Relaxed point defects in Zr6P2O (C2/m)

Each is one defect in a periodic cell, named by the atoms that it adds and removes. Nearby atoms may have rearranged, and its site needn't be the most stable one. Unless it was free, the lattice is the bulk crystal's, which may come from another functional.

One interstitial O atom (O9P16Zr48), relaxed in r2SCAN with the lattice free:
73
Lattice="0.2762 -7.0648 -8.3652 -0.2762 -7.0648 8.3652 -11.0954 0 8.352" pbc="T T T"
Zr -0.466 -7.066 -6.233
Zr -3.732 -7.066 -4.687
Zr -1.411 -8.848 -3.701
Zr -1.411 -5.284 -3.701
Zr -4.68 -8.838 -2.138
P -2.626 -7.066 -2.118
Zr -4.68 -5.294 -2.138
Zr -1.491 -12.374 -0.429
Zr -1.503 -8.848 -0.438
Zr -6.897 -7.066 -0.403
Zr -1.503 -5.284 -0.438
Zr -1.491 -1.759 -0.429
O -0.015 -10.598 -0.001
O -5.425 -8.843 -0.007
O -10.817 -7.066 -0.006
O -0.032 -7.066 -0.008
O -5.425 -5.289 -0.007
O -0.015 -3.534 -0.001
Zr -3.944 -10.602 0.399
Zr -3.952 -7.066 0.389
Zr -3.944 -3.53 0.399
P -2.804 -12.361 2.082
Zr -0.753 -10.587 2.135
Zr -6.17 -8.838 2.124
P -2.822 -8.829 2.08
P -8.224 -7.066 2.104
Zr -0.793 -7.066 2.071
Zr -6.17 -5.294 2.124
P -2.822 -5.303 2.08
Zr -0.753 -3.545 2.135
P -2.804 -1.771 2.082
Zr -4.022 -10.596 3.678
Zr -9.439 -8.848 3.686
Zr -4.043 -7.066 3.68
Zr -9.439 -5.284 3.686
Zr -4.022 -3.536 3.678
O -0.153 -7.066 4.182
Zr -7.104 -10.601 4.672
Zr -1.684 -8.752 4.675
Zr -7.118 -7.066 4.672
Zr -1.684 -5.38 4.675
Zr -7.104 -3.531 4.672
Zr -10.373 -10.61 6.216
P -2.897 -10.581 6.247
Zr -4.969 -8.831 6.223
Zr -10.383 -7.066 6.218
Zr -4.969 -5.301 6.223
P -2.897 -3.551 6.247
Zr -10.373 -3.523 6.216
P -8.304 -12.367 6.271
P -8.322 -8.835 6.269
P -2.967 -7.066 6.294
P -8.322 -5.297 6.269
P -8.304 -1.765 6.271
Zr -7.185 -7.066 7.941
Zr -7.182 -10.595 7.951
Zr -7.182 -3.537 7.951
O -5.701 -8.821 8.358
O -5.701 -5.311 8.358
Zr -9.623 -12.349 8.789
Zr -9.635 -8.823 8.779
Zr -4.217 -7.066 8.774
Zr -9.635 -5.309 8.779
Zr -9.623 -1.784 8.789
P -8.435 -7.066 10.422
P -8.505 -10.581 10.469
Zr -6.433 -8.831 10.493
Zr -6.433 -5.301 10.493
P -8.505 -3.551 10.469
Zr -9.719 -8.752 12.041
Zr -9.719 -5.38 12.041
Zr -7.359 -7.066 13.036
Zr -10.609 -7.066 14.645
